Relaxed structures: Tl(0001) on Mo2C(110) (ζ-Fe2N structure)

The metal film is strained to fit the substrate, and the learned potential PET-MAD placed it. DFT then relaxed the substrate's upper half and the film's two nearest planes, with the rest of the film rigid.

The strained film alone (44 Tl atoms), relaxed in r2SCAN+rVV10:
44
Lattice="-7.6644 5.1975 0 -7.6644 -10.395 0 0 0 31.3208" pbc="T T F"
Tl -9.424 -7.061 17.525
Tl -11.565 -4.16 17.535
Tl -3.086 0.004 17.549
Tl -7.319 -9.917 17.593
Tl -5.95 -6.594 17.582
Tl -8.023 -3.774 17.574
Tl -4.515 -3.356 17.571
Tl -10.04 -0.911 17.567
Tl -6.551 -0.488 17.555
Tl -8.685 2.353 17.572
Tl -5.195 2.806 17.601
Tl -9.18 -9.131 20.188
Tl -11.275 -6.271 20.197
Tl -7.791 -5.844 20.234
Tl -4.296 -5.362 20.214
Tl -13.383 -3.462 20.246
Tl -9.915 -3.002 20.211
Tl -6.422 -2.528 20.217
Tl -2.936 -2.051 20.199
Tl -8.474 0.316 20.196
Tl -4.999 0.8 20.218
Tl -7.109 3.595 20.231
Tl -7.354 -9.932 22.764
Tl -9.445 -7.097 22.764
Tl -5.961 -6.624 22.764
Tl -11.535 -4.262 22.764
Tl -8.051 -3.789 22.764
Tl -4.567 -3.317 22.764
Tl -10.141 -0.954 22.764
Tl -6.658 -0.482 22.764
Tl -3.174 -0.009 22.764
Tl -8.748 2.353 22.764
Tl -5.264 2.826 22.764
Tl -9.212 -9.144 25.523
Tl -11.303 -6.309 25.523
Tl -7.819 -5.837 25.523
Tl -4.335 -5.364 25.523
Tl -13.393 -3.474 25.523
Tl -9.909 -3.002 25.523
Tl -6.425 -2.529 25.523
Tl -2.942 -2.057 25.523
Tl -8.516 0.306 25.523
Tl -5.032 0.778 25.523
Tl -7.122 3.613 25.523

The substrate's slab alone (36 C and 72 Mo atoms), relaxed in r2SCAN+rVV10:
108
Lattice="-7.6644 5.1975 0 -7.6644 -10.395 0 0 0 31.3208" pbc="T T F"
Mo -14.864 -4.809 5.5
Mo -7.199 -4.809 5.5
Mo -11.03 -2.988 5.5
Mo -3.366 -2.988 5.5
Mo -7.199 0.388 5.5
Mo -3.366 2.209 5.5
C -6.528 -6.607 5.952
C -10.361 -6.386 5.951
C -6.528 -1.41 5.952
C -10.361 -1.188 5.951
C -2.696 -1.188 5.951
C -6.528 3.788 5.952
Mo -8.489 -7.283 6.356
Mo -12.32 -5.712 6.356
Mo -4.656 -5.712 6.356
Mo -8.489 -2.085 6.356
Mo -4.656 -0.514 6.356
Mo -8.489 3.112 6.356
Mo -9.634 -4.823 7.127
Mo -13.467 -2.974 7.127
Mo -5.802 -2.974 7.127
Mo -9.634 0.375 7.127
Mo -1.97 0.375 7.127
Mo -5.802 2.224 7.127
C -7.717 -9.089 7.167
C -11.549 -3.905 7.166
C -7.717 -3.892 7.167
C -3.885 -3.905 7.166
C -7.717 1.306 7.167
C -3.885 1.293 7.166
Mo -10.766 -7.365 8.102
Mo -14.597 -5.629 8.102
Mo -6.932 -5.629 8.102
Mo -10.766 -2.167 8.102
Mo -3.101 -2.167 8.102
Mo -6.932 -0.432 8.102
Mo -8.235 -8.189 8.992
Mo -12.068 -4.805 8.992
Mo -4.404 -4.805 8.992
Mo -8.235 -2.992 8.992
Mo -4.404 0.393 8.992
Mo -8.235 2.206 8.992
Mo -5.556 -7.382 9.909
Mo -9.388 -5.612 9.909
Mo -5.556 -2.185 9.909
Mo -9.388 -0.414 9.909
Mo -1.724 -0.414 9.909
Mo -5.556 3.013 9.909
C -11.317 -6.497 9.95
C -7.485 -6.497 9.95
C -11.317 -1.299 9.95
C -7.485 -1.299 9.95
C -3.653 -1.299 9.95
C -7.485 3.898 9.95
C -8.639 -9.09 10.86
Mo -10.573 -8.217 10.867
Mo -14.404 -4.779 10.869
Mo -6.739 -4.779 10.869
C -12.471 -3.903 10.861
C -8.639 -3.893 10.86
C -4.807 -3.903 10.861
Mo -10.573 -3.02 10.867
Mo -2.909 -3.02 10.867
Mo -6.739 0.419 10.869
C -8.639 1.305 10.86
C -4.807 1.294 10.861
Mo -7.9 -7.399 11.816
Mo -11.732 -5.595 11.815
Mo -7.9 -2.202 11.816
Mo -11.732 -0.397 11.815
Mo -4.067 -0.397 11.815
Mo -7.9 2.996 11.816
Mo -9.198 -4.761 12.701
Mo -13.032 -3.034 12.702
Mo -5.367 -3.034 12.702
Mo -9.198 0.436 12.701
Mo -1.534 0.436 12.701
Mo -5.367 2.164 12.702
C -12.251 -6.493 13.638
C -8.419 -6.5 13.638
C -12.251 -1.295 13.638
C -8.419 -1.303 13.638
C -4.587 -1.295 13.638
C -8.419 3.895 13.638
Mo -10.332 -7.42 13.682
Mo -14.164 -5.574 13.684
Mo -6.5 -5.574 13.684
Mo -10.332 -2.222 13.682
Mo -2.667 -2.222 13.682
Mo -6.5 -0.376 13.684
Mo -11.48 -4.68 14.448
Mo -3.815 -4.68 14.448
Mo -3.815 0.517 14.448
Mo -7.648 -8.312 14.45
Mo -7.648 -3.114 14.45
Mo -7.648 2.083 14.45
C -9.609 -8.981 14.855
C -13.442 -4.011 14.855
C -5.777 -4.011 14.855
C -9.609 -3.783 14.855
C -5.777 1.187 14.855
C -9.609 1.414 14.855
Mo -8.941 -5.584 15.304
Mo -12.774 -2.211 15.304
Mo -5.11 -2.211 15.304
Mo -8.941 -0.386 15.304
Mo -1.277 -0.386 15.304
Mo -5.11 2.987 15.304

The strained film alone (44 Tl atoms), relaxed in r2SCAN+rVV10:
44
Lattice="-7.6644 5.1975 0 -7.6644 -10.395 0 0 0 31.3208" pbc="T T F"
Tl -7.408 -9.63 17.901
Tl -9.498 -6.795 17.901
Tl -6.015 -6.323 17.901
Tl -11.589 -3.96 17.901
Tl -8.105 -3.488 17.901
Tl -4.621 -3.015 17.901
Tl -10.195 -0.653 17.901
Tl -6.711 -0.18 17.901
Tl -3.227 0.292 17.901
Tl -8.802 2.655 17.901
Tl -5.318 3.127 17.901
Tl -9.268 -8.893 20.56
Tl -11.358 -6.058 20.56
Tl -7.875 -5.586 20.56
Tl -4.391 -5.113 20.56
Tl -13.449 -3.223 20.56
Tl -9.965 -2.751 20.56
Tl -6.481 -2.278 20.56
Tl -2.997 -1.806 20.56
Tl -8.571 0.557 20.56
Tl -5.087 1.029 20.56
Tl -7.178 3.864 20.56
Tl -7.423 -9.671 23.113
Tl -9.513 -6.836 23.113
Tl -6.029 -6.364 23.113
Tl -11.603 -4.001 23.113
Tl -8.119 -3.529 23.113
Tl -4.636 -3.056 23.113
Tl -10.21 -0.694 23.113
Tl -6.726 -0.221 23.113
Tl -3.242 0.251 23.113
Tl -8.816 2.614 23.113
Tl -5.332 3.086 23.113
Tl -9.281 -8.884 25.872
Tl -11.371 -6.049 25.872
Tl -7.887 -5.576 25.872
Tl -4.403 -5.104 25.872
Tl -13.461 -3.214 25.872
Tl -9.977 -2.741 25.872
Tl -6.494 -2.269 25.872
Tl -3.01 -1.796 25.872
Tl -8.584 0.566 25.872
Tl -5.1 1.039 25.872
Tl -7.19 3.874 25.872
